Relaxed structures from a DFT study of the Σ57 (774)[1-10] symmetric tilt grain boundary in bcc Mo

They can include metastable forms and reference structures, such as a clean host or a free molecule. Learned potentials proposed many of the starting structures, and made any amorphous part.

One form of the boundary (Mo86), relaxed in r2SCAN:
86
Lattice="4.4559 0 0 2.2279 11.8939 0 0 0 25.8737" pbc="T T T"
Mo 4.456 9.778 0.098
Mo 2.228 3.106 0.291
Mo 2.228 8.308 0.646
Mo 4.456 1.641 0.896
Mo 4.456 6.83 1.213
Mo 2.228 0.178 1.509
Mo 2.228 5.385 1.786
Mo 2.228 10.599 2.113
Mo 4.456 3.921 2.357
Mo 4.456 9.132 2.721
Mo 2.228 2.466 2.95
Mo 2.228 7.68 3.298
Mo 4.456 0.991 3.564
Mo 4.456 6.221 3.876
Mo 4.456 11.416 4.144
Mo 2.228 4.771 4.404
Mo 2.228 9.954 4.796
Mo 4.456 3.285 5.024
Mo 4.456 8.518 5.392
Mo 2.228 1.844 5.564
Mo 2.228 7.074 6.02
Mo 4.456 0.338 6.209
Mo 4.456 5.623 6.517
Mo 4.456 10.778 6.76
Mo 2.228 4.204 6.911
Mo 2.228 9.279 7.625
Mo 4.456 2.629 7.755
Mo 2.228 1.185 7.99
Mo 4.456 7.85 7.956
Mo 2.228 3.744 9.254
Mo 4.456 5.231 9.32
Mo 4.456 10.463 9.293
Mo 2.228 11.881 9.587
Mo 2.228 6.742 9.753
Mo 2.228 1.464 10.481
Mo 4.456 8.147 10.551
Mo 4.456 2.925 10.989
Mo 2.228 9.615 11.144
Mo 2.228 4.475 11.589
Mo 4.456 11.077 11.791
Mo 4.456 5.909 12.014
Mo 4.456 0.638 12.388
Mo 2.228 7.36 12.614
Mo 2.228 2.116 13.035
Mo 4.456 8.788 13.228
Mo 4.456 3.586 13.583
Mo 2.228 10.253 13.833
Mo 2.228 5.064 14.149
Mo 4.456 11.715 14.445
Mo 4.456 6.509 14.723
Mo 4.456 1.295 15.049
Mo 2.228 7.973 15.294
Mo 2.228 2.762 15.658
Mo 4.456 9.428 15.887
Mo 4.456 4.214 16.235
Mo 2.228 10.903 16.5
Mo 2.228 5.673 16.813
Mo 2.228 0.478 17.08
Mo 4.456 7.122 17.341
Mo 4.456 1.94 17.733
Mo 2.228 8.609 17.961
Mo 2.228 3.376 18.328
Mo 4.456 10.05 18.5
Mo 4.456 4.82 18.957
Mo 2.228 11.556 19.146
Mo 2.228 6.271 19.453
Mo 2.228 1.116 19.697
Mo 4.456 7.69 19.848
Mo 4.456 2.614 20.562
Mo 2.228 9.265 20.692
Mo 2.228 4.044 20.893
Mo 4.456 10.709 20.927
Mo 2.228 1.431 22.23
Mo 4.456 8.15 22.191
Mo 2.228 6.663 22.257
Mo 4.456 0.013 22.524
Mo 4.456 5.152 22.69
Mo 4.456 10.43 23.418
Mo 2.228 3.747 23.487
Mo 2.228 8.969 23.925
Mo 4.456 2.279 24.08
Mo 4.456 7.419 24.526
Mo 2.228 0.817 24.728
Mo 2.228 5.985 24.951
Mo 2.228 11.256 25.325
Mo 4.456 4.534 25.551

One form of the boundary (Mo86), relaxed in r2SCAN:
86
Lattice="4.4559 0 0 2.2279 11.8939 0 0 0 25.8744" pbc="T T T"
Mo 5.57 7.245 0.009
Mo 3.342 0.565 0.336
Mo 3.342 5.771 0.613
Mo 3.342 11.014 0.909
Mo 1.114 4.309 1.225
Mo 5.57 9.536 1.476
Mo 3.342 2.843 1.831
Mo 3.342 8.065 2.024
Mo 1.114 1.416 2.444
Mo 5.57 6.588 2.671
Mo 5.57 11.858 3.044
Mo 3.342 5.132 3.267
Mo 3.342 10.425 3.47
Mo 1.114 3.67 3.914
Mo 5.57 8.874 4.07
Mo 3.342 2.202 4.508
Mo 3.342 7.413 4.578
Mo 1.114 0.796 5.304
Mo 1.114 5.936 5.471
Mo 5.57 11.179 5.738
Mo 3.342 4.518 5.766
Mo 3.342 9.693 5.805
Mo 3.342 1.902 7.103
Mo 3.342 7.131 7.069
Mo 5.57 8.574 7.302
Mo 1.114 3.331 7.434
Mo 3.342 10.149 8.149
Mo 3.342 4.829 8.299
Mo 5.57 11.568 8.542
Mo 5.57 6.283 8.849
Mo 1.114 1.125 9.038
Mo 3.342 7.789 9.495
Mo 3.342 2.569 9.667
Mo 5.57 9.229 10.035
Mo 1.114 4.004 10.263
Mo 3.342 10.716 10.655
Mo 3.342 5.467 10.915
Mo 3.342 0.271 11.183
Mo 5.57 6.935 11.495
Mo 1.114 1.73 11.761
Mo 3.342 8.41 12.108
Mo 3.342 3.183 12.338
Mo 5.57 9.865 12.702
Mo 1.114 4.649 12.946
Mo 3.342 11.329 13.273
Mo 3.342 6.123 13.55
Mo 3.342 0.88 13.846
Mo 5.57 7.585 14.162
Mo 1.114 2.358 14.413
Mo 3.342 9.051 14.768
Mo 3.342 3.829 14.961
Mo 5.57 10.478 15.382
Mo 1.114 5.306 15.608
Mo 1.114 0.035 15.981
Mo 3.342 6.761 16.204
Mo 3.342 1.469 16.407
Mo 5.57 8.224 16.852
Mo 1.114 3.02 17.007
Mo 3.342 9.692 17.445
Mo 3.342 4.48 17.515
Mo 5.57 11.097 18.242
Mo 5.57 5.958 18.408
Mo 1.114 0.715 18.675
Mo 3.342 2.201 18.742
Mo 3.342 7.376 18.703
Mo 3.342 4.763 20.006
Mo 3.342 9.992 20.04
Mo 1.114 3.319 20.24
Mo 5.57 8.563 20.371
Mo 3.342 1.745 21.086
Mo 3.342 7.065 21.236
Mo 1.114 0.326 21.48
Mo 1.114 5.611 21.786
Mo 5.57 10.769 21.975
Mo 3.342 4.105 22.432
Mo 3.342 9.325 22.604
Mo 1.114 2.664 22.972
Mo 5.57 7.89 23.2
Mo 3.342 1.178 23.593
Mo 3.342 6.427 23.852
Mo 3.342 11.623 24.12
Mo 1.114 4.958 24.432
Mo 5.57 10.164 24.698
Mo 3.342 3.484 25.045
Mo 3.342 8.711 25.275
Mo 1.114 2.029 25.639

One form of the boundary (Mo170), relaxed in r2SCAN:
170
Lattice="8.9117 0 0 2.2279 11.8939 0 0 0 25.6087" pbc="T T T"
Mo 5.577 9.785 0.224
Mo 10.012 9.778 0.227
Mo 3.342 3.079 0.554
Mo 7.791 3.074 0.554
Mo 3.342 8.325 0.807
Mo 7.791 8.324 0.82
Mo 1.12 1.629 1.135
Mo 5.557 1.624 1.15
Mo 5.569 6.848 1.418
Mo 10.019 6.845 1.419
Mo 3.346 0.173 1.748
Mo 7.787 0.167 1.748
Mo 3.34 5.369 1.977
Mo 7.794 5.379 1.98
Mo 3.339 10.633 2.224
Mo 7.794 10.617 2.337
Mo 1.112 3.905 2.629
Mo 5.565 3.904 2.624
Mo 5.604 9.148 2.914
Mo 9.985 9.143 2.915
Mo 3.336 2.462 3.219
Mo 7.797 2.453 3.209
Mo 3.336 7.712 3.381
Mo 7.796 7.733 3.422
Mo 1.111 1.03 3.901
Mo 5.566 1.008 3.895
Mo 5.558 6.189 4.047
Mo 10.035 6.173 4.065
Mo 5.611 11.425 4.376
Mo 9.974 11.42 4.377
Mo 3.346 4.735 4.524
Mo 7.793 4.708 4.5
Mo 3.338 10.066 4.677
Mo 7.791 9.996 5.172
Mo 5.57 3.242 5.513
Mo 3.315 1.839 5.739
Mo 7.825 1.829 5.733
Mo 5.615 8.506 5.7
Mo 9.974 8.507 5.709
Mo 7.798 7.011 5.773
Mo 3.343 7.11 5.787
Mo 1.117 3.214 5.989
Mo 3.333 4.606 7.047
Mo 7.812 4.589 7.034
Mo 3.344 9.788 7.011
Mo 5.585 11.25 7.112
Mo 10.018 11.255 7.109
Mo 5.566 6.035 7.411
Mo 10.034 6.086 7.438
Mo 5.574 0.796 7.529
Mo 1.119 0.868 7.576
Mo 7.799 7.639 8.123
Mo 3.349 7.53 8.223
Mo 3.363 2.309 8.288
Mo 7.785 2.315 8.289
Mo 5.631 9.002 8.666
Mo 9.97 9.01 8.667
Mo 1.115 3.754 8.899
Mo 5.575 3.757 8.88
Mo 7.799 10.501 9.136
Mo 3.346 10.504 9.348
Mo 7.801 5.25 9.527
Mo 3.347 5.224 9.553
Mo 3.354 0.045 9.741
Mo 7.792 0.046 9.74
Mo 5.585 6.692 10.106
Mo 10.019 6.692 10.111
Mo 5.572 1.49 10.346
Mo 1.12 1.5 10.353
Mo 7.804 8.168 10.724
Mo 3.343 8.176 10.751
Mo 3.349 2.937 10.964
Mo 7.798 2.935 10.967
Mo 5.592 9.639 11.289
Mo 10.011 9.639 11.291
Mo 1.113 4.403 11.57
Mo 5.579 4.4 11.562
Mo 7.798 11.104 11.834
Mo 3.35 11.112 11.884
Mo 3.346 5.871 12.17
Mo 7.802 5.879 12.164
Mo 7.799 0.653 12.44
Mo 3.349 0.657 12.463
Mo 5.575 7.344 12.761
Mo 10.027 7.341 12.763
Mo 1.127 2.116 13.031
Mo 5.562 2.109 13.028
Mo 3.348 8.82 13.358
Mo 7.798 8.815 13.359
Mo 3.348 3.57 13.625
Mo 7.798 3.569 13.612
Mo 10.02 10.265 13.939
Mo 5.582 10.27 13.955
Mo 1.121 5.049 14.223
Mo 5.571 5.046 14.222
Mo 3.353 11.727 14.552
Mo 7.794 11.721 14.552
Mo 3.346 6.514 14.784
Mo 7.8 6.525 14.781
Mo 7.8 1.261 15.028
Mo 3.346 1.277 15.141
Mo 5.575 7.99 15.428
Mo 10.027 7.989 15.434
Mo 5.536 2.746 15.718
Mo 1.154 2.751 15.719
Mo 3.343 9.441 16.013
Mo 7.804 9.432 16.023
Mo 3.343 4.161 16.226
Mo 7.804 4.182 16.185
Mo 5.574 10.886 16.699
Mo 10.028 10.864 16.706
Mo 1.104 5.721 16.869
Mo 5.581 5.705 16.851
Mo 1.166 0.474 17.181
Mo 5.528 0.469 17.18
Mo 3.347 7.186 17.305
Mo 7.794 7.159 17.328
Mo 7.801 1.828 17.481
Mo 3.349 1.897 17.976
Mo 5.569 8.652 18.317
Mo 1.166 3.387 18.514
Mo 5.525 3.388 18.505
Mo 3.315 10.064 18.537
Mo 7.824 10.055 18.544
Mo 7.796 4.784 18.592
Mo 3.341 4.883 18.577
Mo 10.023 8.68 18.793
Mo 7.796 2.106 19.815
Mo 3.328 7.304 19.838
Mo 1.121 0.639 19.914
Mo 5.555 0.644 19.917
Mo 7.807 7.288 19.851
Mo 1.106 5.808 20.243
Mo 5.573 5.859 20.215
Mo 5.566 11.098 20.334
Mo 10.02 11.026 20.38
Mo 3.341 4.255 20.927
Mo 7.791 4.364 21.027
Mo 3.355 9.579 21.093
Mo 7.776 9.585 21.092
Mo 1.17 2.884 21.471
Mo 5.508 2.892 21.47
Mo 5.564 8.137 21.684
Mo 10.025 8.14 21.704
Mo 3.341 1.393 21.94
Mo 7.794 1.39 22.152
Mo 3.339 6.644 22.332
Mo 7.793 6.67 22.358
Mo 3.348 11.848 22.544
Mo 7.786 11.848 22.545
Mo 1.121 5.202 22.915
Mo 5.554 5.202 22.91
Mo 5.568 10.404 23.151
Mo 10.02 10.393 23.157
Mo 3.336 3.726 23.528
Mo 7.797 3.717 23.555
Mo 3.342 8.959 23.771
Mo 7.791 8.957 23.768
Mo 1.129 2.255 24.095
Mo 5.547 2.255 24.093
Mo 5.561 7.494 24.367
Mo 10.027 7.49 24.375
Mo 3.342 0.79 24.639
Mo 7.789 0.781 24.689
Mo 3.338 6.015 24.969
Mo 7.793 6.023 24.974
Mo 3.341 11.241 25.245
Mo 7.791 11.236 25.267
Mo 5.565 4.55 25.565
Mo 1.112 4.553 25.568

One form of the boundary (Mo86), relaxed in r2SCAN:
86
Lattice="4.4559 0 0 2.2279 11.8939 0 0 0 25.9461" pbc="T T T"
Mo 5.57 11.861 0.037
Mo 3.342 5.194 0.328
Mo 3.342 10.39 0.634
Mo 1.114 3.722 0.914
Mo 5.57 8.932 1.232
Mo 3.342 2.255 1.49
Mo 3.342 7.472 1.811
Mo 1.114 0.785 2.094
Mo 5.57 6.015 2.406
Mo 5.57 11.214 2.706
Mo 3.342 4.562 2.978
Mo 3.342 9.758 3.303
Mo 1.114 3.088 3.549
Mo 5.57 8.306 3.897
Mo 3.342 1.634 4.09
Mo 3.342 6.835 4.478
Mo 1.114 0.121 4.768
Mo 1.114 5.388 5.048
Mo 5.57 10.603 5.419
Mo 3.342 3.931 5.666
Mo 3.342 9.074 5.983
Mo 1.114 2.484 6.198
Mo 3.342 1.125 6.524
Mo 5.57 7.703 6.507
Mo 3.342 6.15 7.155
Mo 3.342 11.136 7.503
Mo 1.114 4.661 7.569
Mo 3.342 0.143 8.647
Mo 1.114 1.782 8.86
Mo 5.57 6.925 8.875
Mo 3.342 8.414 8.958
Mo 3.342 3.198 9.171
Mo 5.57 9.776 9.723
Mo 1.114 4.595 10.156
Mo 3.342 11.226 10.406
Mo 3.342 6.06 10.639
Mo 3.342 0.913 11.022
Mo 5.57 7.583 11.287
Mo 1.114 2.339 11.494
Mo 3.342 8.996 11.806
Mo 3.342 3.792 12.108
Mo 5.57 10.469 12.428
Mo 1.114 5.24 12.728
Mo 1.114 0.033 13.01
Mo 3.342 6.7 13.301
Mo 3.342 1.504 13.607
Mo 5.57 8.172 13.887
Mo 1.114 2.962 14.205
Mo 3.342 9.639 14.463
Mo 3.342 4.422 14.784
Mo 5.57 11.109 15.067
Mo 1.114 5.879 15.379
Mo 1.114 0.68 15.679
Mo 3.342 7.332 15.951
Mo 3.342 2.136 16.276
Mo 5.57 8.806 16.522
Mo 1.114 3.588 16.87
Mo 3.342 10.26 17.063
Mo 3.342 5.059 17.451
Mo 5.57 11.773 17.741
Mo 5.57 6.506 18.021
Mo 1.114 1.291 18.392
Mo 3.342 7.962 18.639
Mo 3.342 2.82 18.956
Mo 5.57 9.41 19.171
Mo 1.114 4.191 19.48
Mo 3.342 10.769 19.497
Mo 3.342 5.744 20.128
Mo 3.342 0.758 20.476
Mo 5.57 7.233 20.542
Mo 3.342 11.751 21.62
Mo 1.114 4.969 21.848
Mo 5.57 10.112 21.833
Mo 3.342 3.48 21.931
Mo 3.342 8.696 22.144
Mo 1.114 2.118 22.696
Mo 5.57 7.299 23.129
Mo 3.342 0.668 23.379
Mo 3.342 5.834 23.613
Mo 3.342 10.981 23.996
Mo 1.114 4.311 24.26
Mo 5.57 9.555 24.467
Mo 3.342 2.898 24.779
Mo 3.342 8.102 25.081
Mo 1.114 1.425 25.401
Mo 5.57 6.654 25.701

One form of the boundary (Mo166), relaxed in r2SCAN:
166
Lattice="8.9117 0 0 -2.2279 11.8939 0 0 0 25.0308" pbc="T T T"
Mo 0.023 10.871 0.087
Mo 4.436 10.87 0.089
Mo 2.239 4.211 0.387
Mo 6.675 4.208 0.388
Mo 2.23 9.396 0.627
Mo 6.685 9.38 0.677
Mo 4.458 2.747 0.996
Mo 0 2.758 0.986
Mo 0.005 7.941 1.241
Mo 4.452 7.934 1.242
Mo 2.243 1.285 1.575
Mo 6.671 1.286 1.575
Mo 2.229 6.481 1.848
Mo 6.684 6.475 1.85
Mo 6.685 11.711 2.146
Mo 2.228 11.714 2.156
Mo 0.001 5.038 2.45
Mo 4.456 5.031 2.466
Mo 0.011 10.232 2.723
Mo 4.447 10.232 2.726
Mo 2.239 3.569 3.069
Mo 6.674 3.567 3.073
Mo 6.682 8.75 3.29
Mo 2.231 8.761 3.286
Mo -0.001 2.144 3.572
Mo 4.458 2.122 3.673
Mo 0 7.299 3.919
Mo 4.458 7.295 3.922
Mo 6.65 0.648 4.254
Mo 2.264 0.651 4.254
Mo 2.23 5.847 4.529
Mo 6.682 5.854 4.537
Mo 2.228 11.119 4.743
Mo 6.686 11.101 4.706
Mo 0.001 4.421 5.177
Mo 4.456 4.406 5.203
Mo -0.006 9.58 5.345
Mo 4.464 9.576 5.349
Mo 2.277 2.936 5.727
Mo 6.638 2.94 5.729
Mo 2.229 8.1 5.843
Mo 6.684 8.123 5.869
Mo 0 1.563 6.035
Mo 4.457 1.481 6.511
Mo 0 6.64 6.766
Mo 4.455 6.63 6.779
Mo 0.055 11.86 7.019
Mo 4.403 11.859 7.014
Mo 2.204 5.217 7.074
Mo 6.708 5.228 7.081
Mo 2.226 10.373 7.09
Mo 6.686 10.456 7.102
Mo -0.001 1.178 8.353
Mo 6.682 2.65 8.435
Mo 2.226 2.653 8.436
Mo 2.229 7.876 8.384
Mo 6.681 7.883 8.397
Mo -0.008 9.317 8.699
Mo 4.461 9.315 8.699
Mo 4.456 4.081 8.804
Mo -0.002 4.166 8.843
Mo 2.225 10.911 9.462
Mo 2.24 5.594 9.639
Mo 6.668 5.585 9.641
Mo 6.682 10.8 9.552
Mo 2.284 0.387 9.995
Mo 6.626 0.386 9.994
Mo 0.001 7.045 10.217
Mo 4.453 7.046 10.217
Mo 4.454 1.893 10.441
Mo -0.002 1.9 10.672
Mo 2.228 8.535 10.854
Mo 6.682 8.507 10.877
Mo 2.237 3.333 11.05
Mo 6.672 3.331 11.054
Mo 0.01 9.969 11.437
Mo 4.443 9.97 11.437
Mo -0.001 4.789 11.672
Mo 4.454 4.782 11.665
Mo 2.226 11.448 12.05
Mo 6.683 11.451 12.076
Mo 2.23 6.218 12.293
Mo 6.679 6.22 12.292
Mo 2.248 1.024 12.605
Mo 6.66 1.023 12.602
Mo 0.009 7.686 12.904
Mo 4.445 7.683 12.902
Mo 4.454 2.498 13.142
Mo -0.001 2.514 13.192
Mo 2.226 9.147 13.512
Mo 6.684 9.135 13.502
Mo 2.231 3.96 13.757
Mo 6.679 3.953 13.757
Mo 0.013 10.608 14.09
Mo 4.441 10.609 14.09
Mo 0 5.419 14.366
Mo 4.454 5.413 14.363
Mo -0.002 0.183 14.662
Mo 4.455 0.18 14.671
Mo 2.228 6.863 14.982
Mo 6.683 6.856 14.966
Mo 2.237 1.662 15.241
Mo 6.673 1.662 15.238
Mo 0.01 8.327 15.588
Mo 4.445 8.325 15.585
Mo 0.002 3.144 15.805
Mo 4.453 3.133 15.801
Mo 6.685 9.75 16.088
Mo 2.226 9.772 16.188
Mo 2.226 4.598 16.437
Mo 6.684 4.595 16.434
Mo 0.034 11.246 16.769
Mo 4.42 11.243 16.769
Mo 4.453 6.047 17.044
Mo 0.002 6.04 17.052
Mo -0.002 0.793 17.222
Mo 4.456 0.775 17.258
Mo 2.227 7.488 17.719
Mo 6.683 7.473 17.692
Mo 2.22 2.318 17.865
Mo 6.69 2.314 17.86
Mo 0.046 8.954 18.245
Mo 4.407 8.958 18.242
Mo 0 3.771 18.385
Mo 4.455 3.794 18.358
Mo 6.684 10.331 18.55
Mo 2.227 10.413 19.027
Mo 2.229 5.264 19.294
Mo 6.684 5.254 19.282
Mo 2.281 0.035 19.529
Mo 6.629 0.034 19.535
Mo -0.003 1.438 19.617
Mo 4.457 1.521 19.605
Mo -0.024 6.666 19.597
Mo 4.48 6.677 19.589
Mo 0.003 4.011 20.912
Mo 4.455 4.017 20.899
Mo 6.684 10.716 20.869
Mo 0.002 9.244 20.951
Mo 4.458 9.241 20.951
Mo 2.223 2.579 21.215
Mo 6.691 2.577 21.215
Mo 2.228 7.813 21.32
Mo 6.686 7.728 21.358
Mo 4.459 0.983 21.978
Mo 0.002 1.094 22.068
Mo 0.016 6.309 22.157
Mo 4.444 6.3 22.155
Mo 0.058 11.508 22.51
Mo 4.4 11.507 22.511
Mo 2.231 4.848 22.733
Mo 6.683 4.849 22.732
Mo 2.23 10.001 22.956
Mo 6.686 9.994 23.187
Mo 0.002 3.387 23.392
Mo 4.456 3.358 23.369
Mo 0.012 8.563 23.57
Mo 4.447 8.561 23.566
Mo 2.241 1.924 23.952
Mo 6.674 1.925 23.952
Mo 2.23 7.112 24.18
Mo 6.684 7.105 24.188
Mo 0.001 0.443 24.591
Mo 4.458 0.446 24.566
Mo 0.005 5.674 24.807
Mo 4.454 5.676 24.808

The cleaved cell (Mo86), relaxed in r2SCAN:
86
Lattice="4.4559 0 0 2.2279 11.8939 0 0 0 38.8737" pbc="T T F"
Mo 2.228 3.877 7.004
Mo 4.456 10.568 7.301
Mo 4.456 5.258 7.53
Mo 4.456 0.068 7.769
Mo 2.228 6.774 8.073
Mo 2.228 1.579 8.277
Mo 4.456 8.203 8.548
Mo 4.456 2.956 8.774
Mo 2.228 9.662 9.03
Mo 2.228 4.452 9.406
Mo 4.456 11.111 9.693
Mo 4.456 5.876 10.013
Mo 4.456 0.665 10.269
Mo 2.228 7.356 10.578
Mo 2.228 2.145 10.888
Mo 4.456 8.822 11.159
Mo 4.456 3.596 11.483
Mo 2.228 10.286 11.765
Mo 2.228 5.06 12.118
Mo 4.456 11.75 12.38
Mo 4.456 6.513 12.682
Mo 4.456 1.323 12.97
Mo 2.228 7.999 13.236
Mo 2.228 2.781 13.576
Mo 4.456 9.454 13.829
Mo 4.456 4.222 14.182
Mo 2.228 10.924 14.434
Mo 2.228 5.681 14.754
Mo 2.228 0.491 14.997
Mo 4.456 7.135 15.272
Mo 4.456 1.946 15.645
Mo 2.228 8.621 15.896
Mo 2.228 3.383 16.257
Mo 4.456 10.061 16.432
Mo 4.456 4.824 16.885
Mo 2.228 11.574 17.065
Mo 2.228 6.282 17.386
Mo 2.228 1.136 17.62
Mo 4.456 7.705 17.774
Mo 4.456 2.628 18.502
Mo 2.228 9.289 18.664
Mo 2.228 4.051 18.842
Mo 4.456 10.726 18.863
Mo 4.456 8.129 20.12
Mo 2.228 1.422 20.16
Mo 2.228 6.642 20.195
Mo 2.228 11.883 20.472
Mo 4.456 5.135 20.631
Mo 4.456 10.405 21.343
Mo 2.228 3.719 21.433
Mo 2.228 8.948 21.87
Mo 4.456 2.25 22.038
Mo 4.456 7.386 22.457
Mo 2.228 0.786 22.674
Mo 2.228 5.952 22.894
Mo 2.228 11.224 23.275
Mo 4.456 4.498 23.509
Mo 4.456 9.746 23.915
Mo 2.228 3.074 24.113
Mo 2.228 8.274 24.445
Mo 4.456 1.613 24.707
Mo 4.456 6.8 25.015
Mo 2.228 0.16 25.326
Mo 2.228 5.357 25.606
Mo 2.228 10.58 25.921
Mo 4.456 3.888 26.176
Mo 4.456 9.104 26.499
Mo 2.228 2.438 26.758
Mo 2.228 7.64 27.098
Mo 4.456 0.971 27.401
Mo 4.456 6.18 27.704
Mo 4.456 11.411 27.996
Mo 2.228 4.719 28.282
Mo 2.228 9.922 28.607
Mo 4.456 3.243 28.863
Mo 4.456 8.472 29.176
Mo 2.228 1.818 29.471
Mo 2.228 7.022 29.834
Mo 4.456 0.32 30.108
Mo 4.456 5.566 30.314
Mo 4.456 10.834 30.599
Mo 2.228 4.142 30.803
Mo 2.228 9.324 31.101
Mo 4.456 2.629 31.346
Mo 4.456 7.924 31.566
Mo 2.228 1.245 31.87

The cleaved cell (Mo86), relaxed in r2SCAN:
86
Lattice="4.4559 0 0 2.2279 11.8939 0 0 0 38.8737" pbc="T T F"
Mo 4.456 7.595 6.599
Mo 2.228 8.985 7.096
Mo 2.228 3.88 7.45
Mo 4.456 10.492 7.664
Mo 4.456 5.279 7.908
Mo 4.456 0.021 8.172
Mo 2.228 6.733 8.36
Mo 2.228 1.532 8.692
Mo 4.456 8.174 8.995
Mo 4.456 2.897 9.185
Mo 2.228 9.63 9.585
Mo 2.228 4.406 9.848
Mo 4.456 11.098 10.164
Mo 4.456 5.856 10.46
Mo 4.456 0.657 10.732
Mo 2.228 7.327 11.067
Mo 2.228 2.124 11.323
Mo 4.456 8.797 11.668
Mo 4.456 3.573 11.937
Mo 2.228 10.262 12.257
Mo 2.228 5.035 12.558
Mo 4.456 11.738 12.83
Mo 4.456 6.487 13.144
Mo 4.456 1.311 13.407
Mo 2.228 7.961 13.718
Mo 2.228 2.756 14.028
Mo 4.456 9.42 14.29
Mo 4.456 4.194 14.633
Mo 2.228 10.899 14.885
Mo 2.228 5.654 15.207
Mo 2.228 0.473 15.456
Mo 4.456 7.105 15.742
Mo 4.456 1.926 16.106
Mo 2.228 8.598 16.358
Mo 2.228 3.365 16.713
Mo 4.456 10.043 16.895
Mo 4.456 4.803 17.337
Mo 2.228 11.554 17.535
Mo 2.228 6.26 17.856
Mo 2.228 1.113 18.09
Mo 4.456 7.685 18.257
Mo 4.456 2.614 18.945
Mo 2.228 9.268 19.091
Mo 2.228 4.043 19.299
Mo 4.456 10.709 19.322
Mo 2.228 1.453 20.618
Mo 2.228 6.674 20.649
Mo 4.456 8.155 20.599
Mo 4.456 0.03 20.917
Mo 4.456 5.164 21.074
Mo 4.456 10.447 21.818
Mo 2.228 3.76 21.897
Mo 2.228 8.987 22.333
Mo 4.456 2.29 22.495
Mo 4.456 7.428 22.933
Mo 2.228 0.824 23.132
Mo 2.228 5.998 23.356
Mo 2.228 11.267 23.723
Mo 4.456 4.542 23.963
Mo 4.456 9.798 24.378
Mo 2.228 3.116 24.566
Mo 2.228 8.33 24.924
Mo 4.456 1.645 25.152
Mo 4.456 6.845 25.481
Mo 2.228 0.199 25.774
Mo 2.228 5.398 26.046
Mo 2.228 10.623 26.407
Mo 4.456 3.93 26.631
Mo 4.456 9.153 27.003
Mo 2.228 2.473 27.205
Mo 2.228 7.691 27.574
Mo 4.456 1.002 27.857
Mo 4.456 6.228 28.134
Mo 4.456 11.434 28.483
Mo 2.228 4.786 28.717
Mo 2.228 9.929 29.148
Mo 4.456 3.302 29.302
Mo 4.456 8.508 29.634
Mo 2.228 1.877 29.91
Mo 2.228 7.061 30.126
Mo 4.456 0.369 30.476
Mo 4.456 5.596 30.703
Mo 4.456 10.887 30.944
Mo 2.228 4.174 31.231
Mo 4.456 2.686 31.788
Mo 2.228 1.325 32.275
